Relaxed structures: R-3m AgScO2(01-12) on Fm-3m CaF2(111)

4 cells of AgScO2(01-12) on 7 of CaF2(111), with [2-1-10] along [1-21]; the film is strained by +4.0% and +3.9% in the plane and −2.9% along its normal. The learned potential PET-MAD placed the film on the substrate, for up to three pairs of terminations. DFT then relaxed up to 6 Å on each side of the interface, with the rest of the substrate held and the rest of the film rigid, and the same atoms of each slab alone.

The interface (28 Ag, 42 Ca, 84 F, 56 O and 28 Sc atoms), relaxed in r2SCAN+rVV10:
238
Lattice="0 6.6465 0 -13.4308 -3.3233 0 0 0 50.4" pbc="T T F"
F -13.427 -3.321 7.667
F -11.508 0.002 7.667
F -7.67 0.002 7.667
F -3.833 0.002 7.667
F -9.589 3.325 7.667
F -5.752 3.325 7.667
F -1.914 3.325 7.667
Ca -11.51 -2.217 8.476
Ca -13.429 1.106 8.476
Ca -9.591 1.106 8.476
Ca -5.754 1.106 8.476
Ca -1.917 1.106 8.476
Ca -7.673 4.429 8.476
Ca -3.835 4.429 8.476
F -13.426 -1.108 9.267
F -9.589 -1.108 9.267
F -5.752 -1.108 9.267
F -11.508 2.216 9.267
F -7.67 2.216 9.267
F -3.833 2.216 9.267
F -1.914 5.539 9.267
F -11.512 -2.216 10.809
F -9.593 1.107 10.809
F -5.756 1.107 10.809
F -1.918 1.107 10.809
F -7.674 4.431 10.809
F -3.837 4.431 10.809
F 0 4.43 10.809
Ca -9.597 -1.108 11.593
Ca -5.76 -1.108 11.593
Ca -11.516 2.215 11.593
Ca -7.678 2.215 11.593
Ca -3.841 2.215 11.593
Ca -0.004 2.215 11.593
Ca -1.922 5.538 11.593
F -11.512 -0.002 12.381
F -7.675 -0.002 12.381
F -3.837 -0.002 12.381
F -9.593 3.322 12.381
F -5.756 3.322 12.381
F -1.919 3.322 12.381
F 0 6.645 12.381
F -9.593 -1.108 13.953
F -5.756 -1.108 13.953
F -11.512 2.216 13.953
F -7.675 2.216 13.953
F -3.837 2.216 13.953
F 0 2.215 13.953
F -1.919 5.539 13.953
Ca -11.512 0 14.736
Ca -7.675 0 14.736
Ca -3.837 0 14.736
Ca 0 0 14.736
Ca -9.593 3.323 14.736
Ca -5.756 3.323 14.736
Ca -1.919 3.323 14.736
F -11.512 -2.216 15.519
F -9.593 1.108 15.519
F -5.756 1.108 15.519
F -1.919 1.108 15.519
F -7.675 4.431 15.519
F -3.837 4.431 15.519
F 0 4.431 15.519
F -11.512 0 17.086
F -7.675 0 17.086
F -3.837 0 17.086
F 0 0 17.086
F -9.593 3.323 17.086
F -5.756 3.323 17.086
F -1.919 3.323 17.086
Ca -11.512 -2.216 17.869
Ca -9.593 1.108 17.869
Ca -5.756 1.108 17.869
Ca -1.919 1.108 17.869
Ca -7.675 4.431 17.869
Ca -3.837 4.431 17.869
Ca 0 4.431 17.869
F -9.593 -1.108 18.652
F -5.756 -1.108 18.652
F -11.512 2.216 18.652
F -7.675 2.216 18.652
F -3.837 2.216 18.652
F 0 2.215 18.652
F -1.919 5.539 18.652
F -11.497 -2.218 20.199
F -9.572 1.098 20.235
F -5.758 1.111 20.215
F -1.954 1.107 20.233
F -7.665 4.438 20.212
F -0.003 4.421 20.195
F -3.848 4.452 20.249
Ca -13.428 -1.143 20.984
Ca -9.579 -1.096 20.989
Ca -5.75 -1.124 21.026
Ca -11.529 2.207 20.984
Ca -7.671 2.203 20.998
Ca -3.868 2.249 21.045
Ca -1.899 5.56 20.989
F -1.894 3.332 21.748
F -9.588 3.352 21.744
F -11.541 -0.021 21.751
F -7.587 -0.032 21.846
F -13.396 3.299 21.754
F -5.826 3.318 21.828
F -3.914 0.06 21.858
F -9.608 -1.003 23.299
F -0.011 2.105 23.32
F -11.423 2.164 23.302
F -1.929 5.662 23.258
F -7.762 2.193 23.351
F -3.86 2.461 23.41
F -5.653 -1.293 23.572
Ca -9.696 3.321 24.025
Ca -1.807 3.342 24.034
Ca -11.526 -0.038 24.069
Ca -7.598 -0.034 24.216
Ca -3.794 -0.001 24.155
Ca -5.971 3.216 24.255
Ca -0.024 6.633 24.272
F -13.366 1.12 24.535
F -5.67 1.081 24.734
F -11.485 -2.208 24.875
F -8.013 4.47 24.91
F -2.087 1.241 25
F -9.454 1.206 25.128
F -3.049 4.709 25.342
O -7.342 -0.268 26.643
O -0.57 6.34 26.646
O -0.64 3.036 26.737
O -7.224 2.907 26.78
Sc -8.372 -2.007 27.139
Sc -8.557 1.34 27.121
Sc -1.748 1.366 27.148
Sc -1.819 4.704 27.108
Ag -5.311 -0.257 27.245
Ag -12.03 -0.33 27.266
Ag -5.233 2.93 27.34
Ag -11.973 3.009 27.259
O -9.906 -0.382 27.511
O -3.198 -0.236 27.523
O -3.163 2.97 27.547
O -9.842 3.058 27.46
O -8.311 -1.98 29.173
O -8.378 1.332 29.168
O -1.609 1.345 29.205
O -1.647 4.703 29.154
Sc -9.677 -0.324 29.576
Sc -2.963 -0.295 29.587
Ag -13.016 1.371 29.638
Sc -9.658 3.008 29.583
Sc -2.924 3.018 29.597
Ag -12.996 -1.993 29.678
Ag -6.313 1.339 29.67
Ag -6.272 4.675 29.68
O -10.934 -1.989 30.081
O -10.949 1.353 30.074
O -4.239 1.361 30.092
O -4.221 4.675 30.088
O -9.327 -0.299 31.641
O -2.612 -0.299 31.641
O -9.327 3.024 31.641
O -2.612 3.024 31.641
Sc -10.599 -1.984 32.163
Ag -7.244 -0.322 32.164
Sc -10.599 1.34 32.163
Sc -3.884 1.34 32.163
Ag -7.244 3.001 32.164
Ag -0.528 3.001 32.164
Sc -3.884 4.663 32.163
Ag -0.528 6.324 32.164
O -11.877 -0.346 32.685
O -5.162 -0.347 32.685
O -11.877 2.977 32.685
O -5.162 2.977 32.685
O -10.151 -1.961 34.219
O -10.151 1.363 34.219
O -3.435 1.363 34.219
O -3.435 4.686 34.219
Ag -8.067 -1.984 34.741
Sc -11.423 -0.322 34.74
Sc -4.707 -0.322 34.74
Ag -8.067 1.34 34.741
Ag -1.352 1.34 34.741
Sc -11.423 3.001 34.74
Sc -4.707 3.001 34.74
Ag -1.352 4.663 34.741
O -12.7 -2.008 35.262
O -12.7 1.315 35.262
O -5.985 1.315 35.262
O -5.985 4.638 35.262
O -10.974 -0.299 36.796
O -4.259 -0.299 36.796
O -10.974 3.024 36.796
O -4.259 3.024 36.796
Sc -12.246 -1.984 37.318
Ag -8.891 -0.322 37.318
Ag -2.175 -0.322 37.318
Sc -12.246 1.34 37.318
Sc -5.531 1.34 37.318
Ag -8.891 3.001 37.318
Ag -2.175 3.001 37.318
Sc -5.531 4.663 37.318
O -6.809 -0.347 37.84
O -6.809 2.977 37.84
O -0.093 2.977 37.84
O -0.093 6.3 37.84
O -11.929 -1.996 39.398
O -11.929 1.327 39.398
O -5.213 1.327 39.398
O -5.213 4.65 39.398
Ag -9.869 -2.002 39.819
Ag -9.869 1.321 39.819
Ag -3.154 1.321 39.819
Ag -3.154 4.644 39.819
Sc -13.174 -0.333 39.897
Sc -6.458 -0.333 39.897
Sc -13.174 2.99 39.897
Sc -6.458 2.99 39.897
O -7.804 1.325 40.274
O -1.089 1.325 40.274
O -7.804 4.648 40.274
O -1.089 4.648 40.274
O -13.018 -0.338 41.99
O -6.302 -0.338 41.99
O -13.018 2.986 41.99
O -6.302 2.986 41.99
Ag -10.917 -0.336 42.298
Ag -4.201 -0.336 42.298
Sc -7.752 1.329 42.277
Sc -1.037 1.329 42.277
Ag -10.917 2.988 42.298
Ag -4.201 2.988 42.298
Sc -7.752 4.652 42.277
Sc -1.037 4.652 42.277
O -8.869 -0.336 42.693
O -2.153 -0.336 42.693
O -8.869 2.988 42.693
O -2.153 2.988 42.693

The strained slab of R-3m AgScO2(01-12) alone (28 Ag, 56 O and 28 Sc atoms), relaxed in r2SCAN+rVV10:
112
Lattice="0 6.6465 0 -13.4308 -3.3233 0 0 0 30.24" pbc="T T F"
O -7.271 -0.305 7.169
O -7.271 3.018 7.169
O -0.556 3.018 7.169
O -0.556 6.341 7.169
Sc -8.385 -1.964 7.583
Ag -11.938 -0.303 7.565
Ag -5.223 -0.302 7.565
Sc -8.385 1.359 7.583
Sc -1.669 1.359 7.583
Ag -11.938 3.021 7.565
Ag -5.223 3.021 7.565
Sc -1.669 4.683 7.583
O -9.839 -0.309 7.869
O -3.123 -0.309 7.869
O -9.839 3.015 7.869
O -3.123 3.015 7.869
O -8.336 -1.967 9.585
O -8.336 1.356 9.585
O -1.621 1.356 9.585
O -1.621 4.679 9.585
Ag -12.986 -1.969 10.046
Sc -9.679 -0.305 9.962
Sc -2.964 -0.304 9.962
Ag -12.986 1.354 10.046
Ag -6.271 1.354 10.046
Sc -9.679 3.019 9.962
Sc -2.964 3.019 9.962
Ag -6.271 4.678 10.046
O -10.927 -1.967 10.462
O -10.927 1.356 10.462
O -4.212 1.356 10.462
O -4.212 4.679 10.462
O -9.332 -0.292 12.019
O -2.616 -0.293 12.019
O -9.332 3.031 12.019
O -2.616 3.031 12.019
Sc -10.604 -1.977 12.541
Ag -7.248 -0.316 12.542
Sc -10.604 1.346 12.541
Sc -3.888 1.346 12.541
Ag -7.248 3.008 12.542
Ag -0.533 3.008 12.542
Sc -3.888 4.669 12.541
Ag -0.533 6.331 12.542
O -11.882 -0.34 13.063
O -5.166 -0.34 13.063
O -11.882 2.983 13.063
O -5.166 2.983 13.063
O -10.155 -1.954 14.596
O -10.155 1.369 14.596
O -3.44 1.369 14.596
O -3.44 4.692 14.596
Ag -8.072 -1.977 15.119
Sc -11.427 -0.316 15.118
Sc -4.712 -0.315 15.118
Ag -8.072 1.346 15.119
Ag -1.356 1.346 15.119
Sc -11.427 3.008 15.118
Sc -4.712 3.008 15.118
Ag -1.356 4.669 15.119
O -12.705 -2.002 15.64
O -12.705 1.322 15.64
O -5.99 1.322 15.64
O -5.99 4.645 15.64
O -10.979 -0.293 17.174
O -4.263 -0.292 17.174
O -10.979 3.031 17.174
O -4.263 3.031 17.174
Sc -12.251 -1.977 17.695
Ag -8.895 -0.316 17.696
Ag -2.18 -0.316 17.696
Sc -12.251 1.346 17.695
Sc -5.535 1.346 17.695
Ag -8.895 3.008 17.696
Ag -2.18 3.008 17.696
Sc -5.535 4.669 17.695
O -6.813 -0.34 18.217
O -6.813 2.983 18.217
O -0.098 2.983 18.217
O -0.098 6.306 18.217
O -11.933 -1.99 19.776
O -11.933 1.333 19.776
O -5.218 1.333 19.776
O -5.218 4.657 19.776
Ag -9.874 -1.996 20.197
Ag -9.874 1.328 20.197
Ag -3.158 1.328 20.197
Ag -3.158 4.651 20.197
Sc -13.178 -0.327 20.274
Sc -6.463 -0.326 20.274
Sc -13.178 2.997 20.274
Sc -6.463 2.997 20.274
O -7.809 1.331 20.652
O -1.093 1.331 20.652
O -7.809 4.655 20.652
O -1.093 4.655 20.652
O -13.022 -0.331 22.368
O -6.307 -0.331 22.368
O -13.022 2.992 22.368
O -6.307 2.992 22.368
Ag -10.921 -0.329 22.675
Ag -4.206 -0.329 22.675
Sc -7.757 1.336 22.655
Sc -1.041 1.336 22.655
Ag -10.921 2.994 22.675
Ag -4.206 2.994 22.675
Sc -7.757 4.659 22.655
Sc -1.041 4.659 22.655
O -8.873 -0.329 23.071
O -2.158 -0.329 23.071
O -8.873 2.994 23.071
O -2.158 2.994 23.071
